Relaxed structures: P42/mnm TiO2(100) on P42/mnm MgTa2O6(100)

3 cells of TiO2(100) on 1 of MgTa2O6(100), with [010] along [010]; the film is strained by +3.4% and +2.6% in the plane and −3.4% along its normal. The learned potential PET-MAD placed the film on the substrate, for up to three pairs of terminations. DFT then relaxed up to 6 Å on each side of the interface, with the rest of the substrate held and the rest of the film rigid, and the same atoms of each slab alone.

The interface (8 Mg, 96 O, 16 Ta and 24 Ti atoms), relaxed in r2SCAN+rVV10:
144
Lattice="4.7057 0 0 0 9.1756 0 0 0 50.4" pbc="T T F"
O 2.829 2.908 7.069
O 2.824 6.266 7.066
O 3.132 0 7.202
Mg 2.354 4.588 8.044
Ta 2.459 1.528 8.174
Ta 2.459 7.645 8.172
O 1.206 9.173 8.79
O 1.237 2.949 9.028
O 1.24 6.227 9.033
O 3.691 1.589 9.583
O 3.742 4.588 9.615
O 3.692 7.586 9.581
Mg 0.037 -0.001 10.46
Ta 0.013 3.071 10.491
Ta 0.014 6.106 10.492
O 0.942 1.605 11.424
O 0.9 4.588 11.38
O 0.941 7.571 11.426
O 3.244 0 11.948
O 3.284 2.977 11.899
O 3.283 6.199 11.899
Ta 2.353 1.539 12.844
Mg 2.353 4.588 12.844
Ta 2.353 7.637 12.844
O 1.456 0 13.741
O 1.403 2.984 13.794
O 1.403 6.192 13.794
O 3.756 1.604 14.247
O 3.756 7.571 14.247
O 3.809 4.588 14.3
Mg 0 0 15.197
Ta 0 3.049 15.197
Ta 0 6.127 15.197
O 0.95 1.604 16.147
O 0.897 4.588 16.094
O 0.95 7.571 16.147
O 3.303 2.984 16.6
O 3.303 6.192 16.6
O 3.25 0 16.653
Ta 2.353 1.539 17.55
Mg 2.353 4.588 17.55
Ta 2.353 7.637 17.55
O 1.456 0 18.447
O 1.403 2.984 18.5
O 1.403 6.192 18.5
O 3.756 1.604 18.953
O 3.809 4.588 19.006
O 3.756 7.571 18.953
Mg 0 0 19.903
Ta 0 3.049 19.903
Ta 0 6.127 19.903
O 0.897 4.588 20.796
O 0.954 1.605 20.854
O 0.954 7.571 20.854
O 3.308 2.978 21.308
O 3.308 6.197 21.306
O 3.252 0.002 21.368
Ta 2.34 1.549 22.265
Mg 2.361 4.589 22.268
Ta 2.353 7.644 22.25
O 1.46 0 23.158
O 1.41 2.983 23.214
O 1.413 6.194 23.209
O 3.761 1.605 23.668
O 3.852 4.585 23.706
O 3.763 7.569 23.66
Ta 4.693 3.022 24.634
Ta 4.702 6.136 24.598
Mg 0.013 9.171 24.629
O 0.937 4.588 25.522
O 0.939 1.618 25.575
O 0.936 7.552 25.569
O 3.259 3.066 25.994
O 3.261 6.12 25.984
O 3.18 9.164 26.002
Ti 2.354 7.64 26.826
Ti 2.353 1.423 26.856
Ti 2.347 4.547 27.026
O 1.476 3.089 27.819
O 1.485 6.085 27.807
O 1.458 9.171 27.79
O 3.836 1.527 28.209
O 3.832 4.592 28.214
O 3.837 7.636 28.209
Ti 0.011 2.927 29.129
Ti 0.032 6.03 29.14
Ti 4.677 9.055 29.087
O 0.897 1.53 30.021
O 0.889 4.592 30.035
O 0.889 7.639 30.014
O 3.243 3.057 30.429
O 3.243 6.116 30.43
O 3.238 9.171 30.425
Ti 2.367 1.522 31.33
Ti 2.367 4.58 31.33
Ti 2.367 7.639 31.33
O 1.486 3.055 32.229
O 1.486 6.113 32.229
O 1.486 9.172 32.229
O 3.841 1.529 32.645
O 3.841 4.588 32.645
O 3.841 7.646 32.645
Ti 0.014 3.052 33.545
Ti 0.014 6.111 33.545
Ti 0.014 9.169 33.545
O 0.895 1.52 34.446
O 0.895 4.578 34.446
O 0.895 7.637 34.446
O 3.245 3.046 34.859
O 3.245 6.105 34.859
O 3.245 9.164 34.859
Ti 2.367 1.522 35.761
Ti 2.367 4.58 35.761
Ti 2.367 7.639 35.761
O 1.486 3.055 36.66
O 1.486 6.113 36.66
O 1.486 9.172 36.66
O 3.841 1.529 37.077
O 3.841 4.588 37.077
O 3.841 7.646 37.077
Ti 0.014 3.052 37.976
Ti 0.014 6.111 37.976
Ti 0.014 9.169 37.976
O 0.823 1.528 38.888
O 0.823 4.586 38.888
O 0.823 7.645 38.888
O 3.189 3.057 39.308
O 3.189 6.115 39.308
O 3.189 9.174 39.308
Ti 2.416 1.528 40.199
Ti 2.416 4.586 40.199
Ti 2.416 7.645 40.199
O 1.391 3.055 41.106
O 1.391 6.113 41.106
O 1.391 9.172 41.106
O 3.62 1.531 41.578
O 3.62 4.59 41.578
O 3.62 7.648 41.578
Ti 0.123 3.048 42.396
Ti 0.123 6.107 42.396
Ti 0.123 9.165 42.396
O 0.576 1.525 43.341
O 0.576 4.583 43.341
O 0.576 7.642 43.341

The strained slab of P42/mnm TiO2(100) alone (48 O and 24 Ti atoms), relaxed in r2SCAN+rVV10:
72
Lattice="4.7057 0 0 0 9.1756 0 0 0 30.72" pbc="T T F"
O 2.932 3.05 6.671
O 2.932 6.109 6.671
O 2.932 9.167 6.671
Ti 2.483 1.521 7.617
Ti 2.483 4.579 7.617
Ti 2.483 7.638 7.617
O 1.293 3.051 8.449
O 1.293 6.109 8.449
O 1.293 9.168 8.449
O 3.757 1.521 8.91
O 3.757 4.58 8.91
O 3.757 7.638 8.91
Ti 0.067 3.051 9.815
Ti 0.067 6.11 9.815
Ti 0.067 9.168 9.815
O 0.842 1.521 10.713
O 0.842 4.58 10.713
O 0.842 7.638 10.713
O 3.19 3.051 11.128
O 3.19 6.109 11.128
O 3.19 9.168 11.128
Ti 2.374 1.516 12.037
Ti 2.374 4.575 12.037
Ti 2.374 7.633 12.037
O 1.493 3.049 12.937
O 1.493 6.108 12.937
O 1.493 9.166 12.937
O 3.848 1.524 13.353
O 3.848 4.582 13.353
O 3.848 7.641 13.353
Ti 0.021 3.047 14.253
Ti 0.021 6.105 14.253
Ti 0.021 9.164 14.253
O 0.902 1.514 15.154
O 0.902 4.573 15.154
O 0.902 7.631 15.154
O 3.252 3.041 15.567
O 3.252 6.1 15.567
O 3.252 9.158 15.567
Ti 2.374 1.516 16.469
Ti 2.374 4.575 16.469
Ti 2.374 7.633 16.469
O 1.493 3.049 17.368
O 1.493 6.108 17.368
O 1.493 9.166 17.368
O 3.848 1.524 17.785
O 3.848 4.582 17.785
O 3.848 7.641 17.785
Ti 0.021 3.047 18.684
Ti 0.021 6.105 18.684
Ti 0.021 9.164 18.684
O 0.83 1.522 19.595
O 0.83 4.581 19.595
O 0.83 7.639 19.595
O 3.196 3.051 20.016
O 3.196 6.11 20.016
O 3.196 9.168 20.016
Ti 2.423 1.522 20.906
Ti 2.423 4.581 20.906
Ti 2.423 7.639 20.906
O 1.397 3.049 21.813
O 1.397 6.108 21.813
O 1.397 9.166 21.813
O 3.627 1.526 22.286
O 3.627 4.584 22.286
O 3.627 7.643 22.286
Ti 0.13 3.043 23.104
Ti 0.13 6.101 23.104
Ti 0.13 9.16 23.104
O 0.583 1.519 24.049
O 0.583 4.578 24.049
O 0.583 7.636 24.049
